Relaxed point defects in LaPd2Cu (I4/mmm)

Each is one defect in a periodic cell, named by the atoms that it adds and removes. Nearby atoms may have rearranged, and its site needn't be the most stable one. Unless it was free, the lattice is the bulk crystal's, which may come from another functional.

One Cu vacancy (Cu11La12Pd24), relaxed in r2SCAN:
47
Lattice="-6.4134 -6.4134 -4.0686 6.4134 -6.4134 -4.0686 4.2756 -4.2756 8.1371" pbc="T T T"
Pd -0.009 -10.65 -6.176
La 2.047 -14.853 -4.112
Cu -0.005 -8.589 -4.099
La 2.012 -10.825 -4.01
Cu -4.209 -8.592 -4.031
Cu 4.198 -8.646 -3.998
Pd 6.428 -8.714 -2.153
Pd 0.01 -6.481 -2.051
Pd -4.184 -6.394 -2.148
Pd 4.147 -6.375 -2.134
Pd 4.27 -10.682 -2.046
Pd -2.153 -8.557 -2.036
Pd 2.143 -8.558 -2.023
Pd -2.197 -4.286 -1.99
Pd 2.18 -4.262 -2.037
Pd 2.267 -12.865 -1.935
Pd -0.015 -10.526 -1.915
Cu 2.215 -10.594 -0.07
La 4.401 -8.415 -0.058
La 0.015 -4.306 -0.09
La 0.034 -12.774 0.019
Cu 6.419 -10.651 0.031
Cu -2.153 -6.4 -0.031
Cu 2.153 -6.427 0.031
La 4.366 -4.387 0.043
La -0.034 -0.053 -0.019
La 4.303 -12.798 0.051
La -0.015 -8.521 0.09
Pd 4.267 -10.591 1.955
Pd 8.565 -10.623 1.969
Pd -2.18 -8.565 2.037
Pd 2.197 -8.541 1.99
Pd 2.153 -4.27 2.036
Pd 2.124 -12.893 2.1
Pd 6.422 -12.925 2.114
Pd -0.013 -10.705 2.072
Pd 6.422 -8.59 2.107
Pd 4.184 -6.433 2.148
Pd -0.01 -6.345 2.051
La 2.183 -10.677 4.031
La 6.386 -10.718 4.018
Cu -0.032 -8.587 3.96
Cu 4.209 -4.234 4.031
Cu 8.551 -8.551 4.069
La 2.093 -6.426 4.106
Cu 4.308 -8.516 4.177
Pd 4.289 -6.398 6.065
